Relaxed structures: amorphous Si0.7Ta0.3O1.84N0.2 on GaN

The learned potential PET-MAD made the insulator by melting and quenching. DFT then relaxed each cell, the stacks only partly.

A periodic stack with two interfaces, and hydrogen caps where the channel is cut (Ga120H18N129O75Si26Ta11), relaxed in r2SCAN:
379
Lattice="9.5674 5.5237 0 -9.5674 5.5237 0 0 0 45.8113" pbc="T T T"
Ga -3.244 5.503 0.085
Ga -0.001 0.009 0.245
Ga -4.741 2.787 0.175
Ga 3.19 5.506 0.242
N 7.931 4.62 0.543
N 0.027 1.858 0.624
N -1.586 4.61 0.606
N 1.57 4.605 0.617
N 4.788 4.565 0.602
N -6.365 7.343 0.638
N 0.016 7.415 0.619
N 1.581 10.113 0.645
N -3.125 1.849 0.718
N -4.848 4.618 0.742
N 3.209 7.341 0.672
N -3.198 7.375 0.708
Ga -3.169 1.841 2.614
Ga 0.002 1.859 2.596
Ga -7.957 4.597 2.601
Ga -4.795 4.617 2.633
Ga -1.594 4.603 2.562
Ga 1.576 4.597 2.596
Ga 4.797 4.585 2.59
Ga 7.953 4.596 2.572
Ga -6.37 7.357 2.566
Ga -3.194 7.367 2.606
Ga 0.002 7.375 2.562
Ga 3.188 7.373 2.627
N 0 0 3.237
N -4.784 2.762 3.237
N -1.595 2.762 3.237
N 1.595 2.762 3.237
N 4.784 2.762 3.237
N -6.378 5.524 3.237
N -3.189 5.524 3.237
N 0 5.524 3.237
N 3.189 5.524 3.237
N 6.378 5.524 3.237
N -1.595 8.286 3.237
N 1.595 8.286 3.237
Ga 0 0 5.194
Ga -4.784 2.762 5.194
Ga -1.595 2.762 5.194
Ga 1.595 2.762 5.194
Ga 4.784 2.762 5.194
Ga -6.378 5.524 5.194
Ga -3.189 5.524 5.194
Ga 0 5.524 5.194
Ga 3.189 5.524 5.194
Ga 6.378 5.524 5.194
Ga -1.595 8.286 5.194
Ga 1.595 8.286 5.194
N -3.189 1.841 5.835
N 0 1.841 5.835
N 3.189 1.841 5.835
N -7.973 4.603 5.835
N -4.784 4.603 5.835
N -1.595 4.603 5.835
N 1.595 4.603 5.835
N 4.784 4.603 5.835
N 7.973 4.603 5.835
N -3.189 7.365 5.835
N 0 7.365 5.835
N 3.189 7.365 5.835
Ga -3.189 1.841 7.792
Ga 0 1.841 7.792
Ga 3.189 1.841 7.792
Ga -7.973 4.603 7.792
Ga -4.784 4.603 7.792
Ga -1.595 4.603 7.792
Ga 1.595 4.603 7.792
Ga 4.784 4.603 7.792
Ga 7.973 4.603 7.792
Ga -3.189 7.365 7.792
Ga 0 7.365 7.792
Ga 3.189 7.365 7.792
N 0 0 8.432
N -4.784 2.762 8.432
N -1.595 2.762 8.432
N 1.595 2.762 8.432
N 4.784 2.762 8.432
N -6.378 5.524 8.432
N -3.189 5.524 8.432
N 0 5.524 8.432
N 3.189 5.524 8.432
N 6.378 5.524 8.432
N -1.595 8.286 8.432
N 1.595 8.286 8.432
Ga 0 0 10.389
Ga -4.784 2.762 10.389
Ga -1.595 2.762 10.389
Ga 1.595 2.762 10.389
Ga 4.784 2.762 10.389
Ga -6.378 5.524 10.389
Ga -3.189 5.524 10.389
Ga 0 5.524 10.389
Ga 3.189 5.524 10.389
Ga 6.378 5.524 10.389
Ga -1.595 8.286 10.389
Ga 1.595 8.286 10.389
N -3.189 1.841 11.029
N 0 1.841 11.029
N 3.189 1.841 11.029
N -7.973 4.603 11.029
N -4.784 4.603 11.029
N -1.595 4.603 11.029
N 1.595 4.603 11.029
N 4.784 4.603 11.029
N 7.973 4.603 11.029
N -3.189 7.365 11.029
N 0 7.365 11.029
N 3.189 7.365 11.029
H -3.189 1.841 12.049
H 0 1.841 12.049
H 3.189 1.841 12.049
H -7.973 4.603 12.049
H -1.595 4.603 12.049
H 4.784 4.603 12.049
H -3.189 7.365 12.049
H 0 7.365 12.049
H 3.189 7.365 12.049
H -3.189 1.841 16.009
H 0 1.841 16.009
H 3.189 1.841 16.009
H -7.973 4.603 16.009
H -1.595 4.603 16.009
H 4.784 4.603 16.009
H -3.189 7.365 16.009
H 0 7.365 16.009
H 3.189 7.365 16.009
N -3.189 1.841 17.029
N 0 1.841 17.029
N 3.189 1.841 17.029
N -7.973 4.603 17.029
N -4.784 4.603 17.029
N -1.595 4.603 17.029
N 1.595 4.603 17.029
N 4.784 4.603 17.029
N 7.973 4.603 17.029
N -3.189 7.365 17.029
N 0 7.365 17.029
N 3.189 7.365 17.029
Ga 0 0 17.669
Ga -4.784 2.762 17.669
Ga -1.595 2.762 17.669
Ga 1.595 2.762 17.669
Ga 4.784 2.762 17.669
Ga -6.378 5.524 17.669
Ga -3.189 5.524 17.669
Ga 0 5.524 17.669
Ga 3.189 5.524 17.669
Ga 6.378 5.524 17.669
Ga -1.595 8.286 17.669
Ga 1.595 8.286 17.669
N 0 0 19.626
N -4.784 2.762 19.626
N -1.595 2.762 19.626
N 1.595 2.762 19.626
N 4.784 2.762 19.626
N -6.378 5.524 19.626
N -3.189 5.524 19.626
N 0 5.524 19.626
N 3.189 5.524 19.626
N 6.378 5.524 19.626
N -1.595 8.286 19.626
N 1.595 8.286 19.626
Ga -3.189 1.841 20.266
Ga 0 1.841 20.266
Ga 3.189 1.841 20.266
Ga -7.973 4.603 20.266
Ga -4.784 4.603 20.266
Ga -1.595 4.603 20.266
Ga 1.595 4.603 20.266
Ga 4.784 4.603 20.266
Ga 7.973 4.603 20.266
Ga -3.189 7.365 20.266
Ga 0 7.365 20.266
Ga 3.189 7.365 20.266
N -3.189 1.841 22.223
N 0 1.841 22.223
N 3.189 1.841 22.223
N -7.973 4.603 22.223
N -4.784 4.603 22.223
N -1.595 4.603 22.223
N 1.595 4.603 22.223
N 4.784 4.603 22.223
N 7.973 4.603 22.223
N -3.189 7.365 22.223
N 0 7.365 22.223
N 3.189 7.365 22.223
Ga 0 0 22.863
Ga -4.784 2.762 22.863
Ga -1.595 2.762 22.863
Ga 1.595 2.762 22.863
Ga 4.784 2.762 22.863
Ga -6.378 5.524 22.863
Ga -3.189 5.524 22.863
Ga 0 5.524 22.863
Ga 3.189 5.524 22.863
Ga 6.378 5.524 22.863
Ga -1.595 8.286 22.863
Ga 1.595 8.286 22.863
N 0 0 24.82
N -4.784 2.762 24.82
N -1.595 2.762 24.82
N 1.595 2.762 24.82
N 4.784 2.762 24.82
N -6.378 5.524 24.82
N -3.189 5.524 24.82
N 0 5.524 24.82
N 3.189 5.524 24.82
N 6.378 5.524 24.82
N -1.595 8.286 24.82
N 1.595 8.286 24.82
Ga -0.001 1.846 25.423
Ga -4.77 4.608 25.419
Ga 1.594 4.598 25.408
Ga -0.002 7.364 25.429
Ga -7.963 4.61 25.454
Ga -1.596 4.588 25.452
Ga 4.794 4.608 25.51
Ga 7.947 4.609 25.473
Ga -6.367 7.352 25.49
Ga -3.206 7.379 25.49
Ga 3.2 7.365 25.482
Ga 6.365 7.369 25.526
N -0.008 1.799 27.334
N 1.587 4.562 27.288
N -4.699 4.655 27.314
N -1.582 4.551 27.376
N 7.91 4.626 27.438
N -6.364 7.275 27.445
N -0.005 7.373 27.371
N -3.255 1.883 27.513
N -7.949 4.597 27.454
N 4.789 4.639 27.459
N -3.221 7.435 27.47
N 3.197 7.397 27.476
Ga 0.039 5.463 27.95
Ga 9.55 5.52 27.931
Ga 1.568 2.715 27.97
Ga 3.141 5.502 28.031
Ga -3.121 5.553 28.011
Ga -1.597 8.304 27.988
Ga 1.574 8.261 27.971
Ga -1.571 2.724 28.074
Ga -4.814 2.901 28.14
Ga -6.281 5.422 28.073
Ga 4.691 2.808 28.198
Ga 6.308 5.573 28.272
O 2.619 5.254 29.727
O -0.214 5.613 29.713
O -1.261 2.184 29.788
O 1.543 2.761 29.757
N -5.474 4.07 29.784
O -0.33 10.634 29.809
O 4.152 3.141 29.908
N -2.967 5.703 29.894
O -1.144 8.071 29.967
O 1.541 8.533 29.984
N 6.508 5.764 30.208
Si 2.676 3.754 30.34
Si -1.444 6.283 30.445
O 4.13 7.128 30.491
Si 8.098 6.33 30.566
Si 0.013 9.153 30.582
Si 3.165 8.428 30.738
Si -4.275 5.035 30.777
O -5.24 6.198 31.293
Si 5.27 6.222 31.335
O 2.374 3.93 31.936
O -3.689 4.171 31.999
O -1.219 6.274 31.99
O -0.948 0.822 32.068
O 4.703 4.955 32.134
O 0.043 9.508 32.088
O 2.838 8.493 32.289
O -7.555 6.377 32.425
O 5.785 7.211 32.503
Si -5.976 6.574 32.684
Si 3.634 4.031 32.934
O 4.139 2.506 33.118
Si -3.348 3.088 33.161
Ta -9.153 5.727 33.329
O 0.769 7.272 33.432
Si -0.649 6.488 33.498
O -1.819 3.014 33.579
Si 1.924 8.369 33.677
O -5.461 5.553 33.792
O -1.859 7.415 34.06
O 1.524 9.872 34.051
O -0.452 5.095 34.233
O 0.675 2.029 34.266
O 3.407 4.596 34.434
O -4.053 3.553 34.584
O 8.948 5.358 34.886
O 2.82 7.889 34.926
Ta -0.511 3.235 34.975
Si -4.717 5 35.096
N 5.756 6.154 35.357
Si -2.693 7.427 35.436
O -3.622 6.101 35.549
O -3.635 8.739 35.556
Ta 4.789 4.702 35.781
N -1.415 1.929 36.224
O -5.854 4.622 36.166
Si -0.543 0.433 36.412
Si 3.018 8.65 36.381
O 0.147 4.169 36.544
O -1.512 7.488 36.539
Ta -3.418 2.041 36.661
O 0.992 0.813 36.984
O 4.209 7.794 37.065
O -3.199 3.938 37.154
N 1.534 8.92 37.171
O -0.757 10.233 37.499
O 4.436 4.892 37.65
Ta -0.235 8.067 37.805
Si 0.04 4.757 38.019
O 0.492 6.328 38.05
O 6.441 6.565 38.193
Ta -8.22 5.072 38.362
Si -2.979 4.63 38.604
O -1.379 4.7 38.79
Si 5.379 5.517 38.843
O 1.015 3.799 38.92
N -3.851 6.059 38.984
O -6.516 5.159 39.132
O -1.57 8.046 39.173
O 6.165 4.321 39.507
O 0.706 8.905 39.479
O -3.749 3.733 39.811
O 0.514 0.438 39.902
O 4.624 6.403 39.947
Ta -4.904 5.22 40.191
Si -2.282 8.996 40.27
O 2.3 7.223 40.536
O 3.031 4.519 40.63
Ta 1.347 3.557 40.728
Si 3.362 6.068 40.893
Si 1.162 8.28 40.911
O -1.247 9.965 41.044
Si 0.123 10.77 41.325
O 2.352 2.022 41.35
O -0.328 2.919 41.38
O -3.038 8.165 41.403
O 0.861 5.105 41.677
O -4.826 6.331 41.843
O 0.051 7.51 41.788
N 1.462 9.743 41.781
O -2.649 1.946 41.955
O -5.543 3.492 42.128
O -1.725 5.764 42.252
O 3.816 6.27 42.433
Si -1.117 2.107 42.516
Si -0.145 6.058 42.481
O -0.271 0.696 42.584
Ta -3.044 6.98 42.896
Ta 5.279 7.427 42.868
Si -6.868 4.025 42.967
Ta -6.333 7.216 42.994
N -6.676 5.521 43.848
O -4.8 8.053 43.881
O -1.152 2.76 43.982
O 2.04 2.763 43.992
O 0.271 5.948 44.025
O 5.868 6.014 44.029
O -1.978 8.054 44.008
O 2.253 8.42 44.051
O -3.569 5.685 44.167
O -4.25 3.063 44.289
Ga -1.599 2.776 45.731
Ga -6.383 5.499 45.738
Ga -0.023 5.57 45.746
Ga 6.325 5.602 45.725
Ga 1.628 8.275 45.737
Ga 1.628 2.759 45.765
Ga -4.763 8.228 45.761
Ga -1.628 8.249 45.778

A periodic stack with two interfaces, and hydrogen caps where the channel is cut (Ga120H18N129O75Si26Ta11), relaxed in r2SCAN:
379
Lattice="9.5674 5.5237 0 -9.5674 5.5237 0 0 0 46.2698" pbc="T T T"
Ga -1.578 2.735 0.015
Ga -6.357 5.495 0.037
Ga -9.498 5.494 0.091
Ga 3.265 5.478 0.071
Ga 1.646 8.249 0.09
Ga 4.808 8.221 0.105
N 0.066 1.843 0.562
N 4.875 4.518 0.634
N -4.777 4.563 0.633
N -1.563 4.578 0.643
N -6.362 7.339 0.623
N -3.123 7.291 0.556
N 0.026 7.329 0.603
N -7.934 4.589 0.715
N 1.651 4.61 0.677
N 3.227 7.325 0.702
N 6.411 7.297 0.683
N -1.539 10.12 0.655
Ga -3.18 7.352 2.542
Ga 0.012 1.85 2.566
Ga 3.189 1.844 2.575
Ga -7.966 4.605 2.633
Ga -4.781 4.603 2.591
Ga -1.594 4.605 2.578
Ga 1.599 4.606 2.601
Ga 4.803 4.588 2.578
Ga 7.971 4.605 2.597
Ga 6.386 7.35 2.605
Ga -0.003 7.357 2.573
Ga 3.194 7.359 2.627
N 0 0 3.237
N -4.784 2.762 3.237
N -1.595 2.762 3.237
N 1.595 2.762 3.237
N 4.784 2.762 3.237
N -6.378 5.524 3.237
N -3.189 5.524 3.237
N 0 5.524 3.237
N 3.189 5.524 3.237
N 6.378 5.524 3.237
N -1.595 8.286 3.237
N 1.595 8.286 3.237
Ga 0 0 5.194
Ga -4.784 2.762 5.194
Ga -1.595 2.762 5.194
Ga 1.595 2.762 5.194
Ga 4.784 2.762 5.194
Ga -6.378 5.524 5.194
Ga -3.189 5.524 5.194
Ga 0 5.524 5.194
Ga 3.189 5.524 5.194
Ga 6.378 5.524 5.194
Ga -1.595 8.286 5.194
Ga 1.595 8.286 5.194
N -3.189 1.841 5.835
N 0 1.841 5.835
N 3.189 1.841 5.835
N -7.973 4.603 5.835
N -4.784 4.603 5.835
N -1.595 4.603 5.835
N 1.595 4.603 5.835
N 4.784 4.603 5.835
N 7.973 4.603 5.835
N -3.189 7.365 5.835
N 0 7.365 5.835
N 3.189 7.365 5.835
Ga -3.189 1.841 7.792
Ga 0 1.841 7.792
Ga 3.189 1.841 7.792
Ga -7.973 4.603 7.792
Ga -4.784 4.603 7.792
Ga -1.595 4.603 7.792
Ga 1.595 4.603 7.792
Ga 4.784 4.603 7.792
Ga 7.973 4.603 7.792
Ga -3.189 7.365 7.792
Ga 0 7.365 7.792
Ga 3.189 7.365 7.792
N 0 0 8.432
N -4.784 2.762 8.432
N -1.595 2.762 8.432
N 1.595 2.762 8.432
N 4.784 2.762 8.432
N -6.378 5.524 8.432
N -3.189 5.524 8.432
N 0 5.524 8.432
N 3.189 5.524 8.432
N 6.378 5.524 8.432
N -1.595 8.286 8.432
N 1.595 8.286 8.432
Ga 0 0 10.389
Ga -4.784 2.762 10.389
Ga -1.595 2.762 10.389
Ga 1.595 2.762 10.389
Ga 4.784 2.762 10.389
Ga -6.378 5.524 10.389
Ga -3.189 5.524 10.389
Ga 0 5.524 10.389
Ga 3.189 5.524 10.389
Ga 6.378 5.524 10.389
Ga -1.595 8.286 10.389
Ga 1.595 8.286 10.389
N -3.189 1.841 11.029
N 0 1.841 11.029
N 3.189 1.841 11.029
N -7.973 4.603 11.029
N -4.784 4.603 11.029
N -1.595 4.603 11.029
N 1.595 4.603 11.029
N 4.784 4.603 11.029
N 7.973 4.603 11.029
N -3.189 7.365 11.029
N 0 7.365 11.029
N 3.189 7.365 11.029
H -3.189 1.841 12.049
H 0 1.841 12.049
H 3.189 1.841 12.049
H -7.973 4.603 12.049
H -1.595 4.603 12.049
H 4.784 4.603 12.049
H -3.189 7.365 12.049
H 0 7.365 12.049
H 3.189 7.365 12.049
H -3.189 1.841 16.009
H 0 1.841 16.009
H 3.189 1.841 16.009
H -7.973 4.603 16.009
H -1.595 4.603 16.009
H 4.784 4.603 16.009
H -3.189 7.365 16.009
H 0 7.365 16.009
H 3.189 7.365 16.009
N -3.189 1.841 17.029
N 0 1.841 17.029
N 3.189 1.841 17.029
N -7.973 4.603 17.029
N -4.784 4.603 17.029
N -1.595 4.603 17.029
N 1.595 4.603 17.029
N 4.784 4.603 17.029
N 7.973 4.603 17.029
N -3.189 7.365 17.029
N 0 7.365 17.029
N 3.189 7.365 17.029
Ga 0 0 17.669
Ga -4.784 2.762 17.669
Ga -1.595 2.762 17.669
Ga 1.595 2.762 17.669
Ga 4.784 2.762 17.669
Ga -6.378 5.524 17.669
Ga -3.189 5.524 17.669
Ga 0 5.524 17.669
Ga 3.189 5.524 17.669
Ga 6.378 5.524 17.669
Ga -1.595 8.286 17.669
Ga 1.595 8.286 17.669
N 0 0 19.626
N -4.784 2.762 19.626
N -1.595 2.762 19.626
N 1.595 2.762 19.626
N 4.784 2.762 19.626
N -6.378 5.524 19.626
N -3.189 5.524 19.626
N 0 5.524 19.626
N 3.189 5.524 19.626
N 6.378 5.524 19.626
N -1.595 8.286 19.626
N 1.595 8.286 19.626
Ga -3.189 1.841 20.266
Ga 0 1.841 20.266
Ga 3.189 1.841 20.266
Ga -7.973 4.603 20.266
Ga -4.784 4.603 20.266
Ga -1.595 4.603 20.266
Ga 1.595 4.603 20.266
Ga 4.784 4.603 20.266
Ga 7.973 4.603 20.266
Ga -3.189 7.365 20.266
Ga 0 7.365 20.266
Ga 3.189 7.365 20.266
N -3.189 1.841 22.223
N 0 1.841 22.223
N 3.189 1.841 22.223
N -7.973 4.603 22.223
N -4.784 4.603 22.223
N -1.595 4.603 22.223
N 1.595 4.603 22.223
N 4.784 4.603 22.223
N 7.973 4.603 22.223
N -3.189 7.365 22.223
N 0 7.365 22.223
N 3.189 7.365 22.223
Ga 0 0 22.863
Ga -4.784 2.762 22.863
Ga -1.595 2.762 22.863
Ga 1.595 2.762 22.863
Ga 4.784 2.762 22.863
Ga -6.378 5.524 22.863
Ga -3.189 5.524 22.863
Ga 0 5.524 22.863
Ga 3.189 5.524 22.863
Ga 6.378 5.524 22.863
Ga -1.595 8.286 22.863
Ga 1.595 8.286 22.863
N 0 0 24.82
N -4.784 2.762 24.82
N -1.595 2.762 24.82
N 1.595 2.762 24.82
N 4.784 2.762 24.82
N -6.378 5.524 24.82
N -3.189 5.524 24.82
N 0 5.524 24.82
N 3.189 5.524 24.82
N 6.378 5.524 24.82
N -1.595 8.286 24.82
N 1.595 8.286 24.82
Ga -3.183 1.852 25.443
Ga 4.775 4.596 25.445
Ga -3.198 7.37 25.404
Ga -1.592 10.123 25.433
Ga -0.008 1.853 25.485
Ga -7.964 4.613 25.512
Ga -4.807 4.623 25.456
Ga -1.586 4.611 25.459
Ga 1.583 4.598 25.462
Ga -6.385 7.356 25.517
Ga 0.011 7.364 25.462
Ga 3.164 7.376 25.508
N -3.251 7.38 27.308
N -3.205 1.875 27.378
N -0.058 1.904 27.449
N 1.544 4.606 27.406
N 4.732 4.613 27.397
N 7.94 4.59 27.364
N -4.864 4.677 27.393
N -1.604 4.667 27.41
N 0.001 7.382 27.388
N 3.15 1.858 27.509
N -7.987 4.679 27.467
N 3.096 7.41 27.555
Ga 6.37 5.544 27.908
Ga -3.234 5.559 27.885
Ga -1.624 8.266 27.943
Ga -0.063 0.047 28.039
Ga -4.814 2.814 27.968
Ga 4.772 2.766 28.045
Ga 3.118 5.518 27.992
Ga -1.644 2.825 28.11
Ga 1.547 2.776 28.1
Ga -0.018 5.584 28.09
Ga 1.435 8.406 28.221
Ga -6.426 5.563 28.29
O -1.795 7.669 29.636
O -4.535 3.202 29.704
O 6.129 5.517 29.733
O 9.13 5.644 29.791
O -1.89 3.326 29.873
O 3.108 5.107 29.912
O 0.391 5.548 29.924
O -3.354 5.589 29.913
O -4.417 8.148 29.882
O 0.769 8.801 29.904
O 1.483 2.922 29.973
O -6.484 5.704 30.148
Si -3.279 3.926 30.39
Si -3.145 7.234 30.36
Si 0.027 9.975 30.765
Ta 4.753 5.274 30.857
Ta 1.317 4.406 31.019
Si -6.881 5.162 31.631
O 4.606 6.919 31.612
O -1.33 9.586 31.658
O -8.484 5.067 31.846
O 3.228 9.156 31.763
O -2.832 7.304 31.938
O -3.636 3.746 31.962
Si -5.014 2.909 32.244
O 0.062 3.943 32.323
O 5.317 4.229 32.26
Si -1.826 8.387 32.619
O 2.54 4.724 32.654
O -6.282 5.94 32.969
O -0.452 7.755 33.14
O -1.275 2.298 33.782
Si -0.602 3.775 33.8
O 4.386 8.104 33.794
Si 5.537 4.335 33.861
O -2.742 8.863 33.946
O -1.692 4.946 33.974
O 5.887 5.892 34.265
O 1.317 6.41 34.327
Si -5.85 5.795 34.548
O 4.185 3.833 34.56
Ta 2.363 4.877 34.588
O -4.255 5.478 34.581
Si 0.166 7.5 34.614
Si 4.887 7.077 34.905
N 0.808 0.475 34.964
Ta -0.945 0.802 34.962
N 0.605 3.958 35.111
O 0.885 8.749 35.295
O -6.56 4.625 35.438
Ta -2.607 5.717 35.517
O 3.597 6.302 35.519
O -6.093 7.125 35.474
N -1.207 7.115 35.565
O -1.477 10.139 35.613
O -3.75 2.505 35.811
Si 1.421 10.189 35.803
O -1.252 1.769 36.539
Ta -2.158 8.618 36.537
O 5.736 4.105 36.623
O 2.845 4.246 36.63
Ta 4.383 2.752 36.686
N -1.817 4.319 36.702
Si -0.012 4.37 36.732
N -3.579 7.117 36.661
Si -2.534 2.722 36.862
O 0.813 5.76 37.163
O 1.001 10.307 37.389
Ta 2.694 5.818 37.786
O 3.32 7.652 37.904
O 0.326 3.437 38.032
O -1.156 8.864 38.098
N -3.208 2.064 38.266
O 3.784 2.595 38.523
O 4.527 5.643 38.494
Si -0.106 10.059 38.544
Si 4.728 7.269 38.704
O 8.517 5.817 38.864
Si -2.097 1.381 39.414
Si -0.021 3.482 39.627
N 2.289 5.158 39.676
O 0.666 9.6 39.865
O -1.375 2.712 39.951
Ta 2.917 3.3 40.077
O 4.55 7.908 40.191
O -0.207 4.967 40.276
N 1.18 2.498 40.405
O 6.569 6.381 40.647
Si 1.121 5.712 40.884
O 0.846 7.291 41.022
Si 0.472 8.853 41.283
Si 5.514 7.398 41.388
O 3.782 2.98 41.639
O -1.049 9.097 41.844
Si 0.537 1.79 41.968
O -0.639 0.682 42.144
O -4.863 5.899 42.148
O -3.345 3.035 42.268
O 1.628 5.072 42.285
O 4.642 6.434 42.33
O 1.503 9.561 42.32
O 1.89 1.147 42.511
O 0.034 3.144 42.693
Ta -5.825 7.007 43.046
Ta 8.156 4.744 43.346
Si 0.942 4.211 43.529
Si -3.148 3.34 43.86
Si 4.964 6.252 43.894
Si 1.713 9.958 43.873
N 6.494 5.498 44.191
O 1.949 3.263 44.416
O -3.377 4.814 44.433
O 0.116 5.227 44.449
O -6.634 5.436 44.404
O 0.27 10.72 44.423
O -1.833 2.673 44.487
O -4.798 7.738 44.451
O 5.115 7.881 44.48
O -1.457 8.77 44.451
O 3.68 5.643 44.586
O 1.877 8.547 44.596
Ga 1.676 2.813 46.204
Ga -3.162 5.428 46.165
Ga 0.042 5.473 46.25
Ga 6.453 5.466 46.203
Ga -4.74 8.214 46.205
Ga -1.543 8.276 46.225
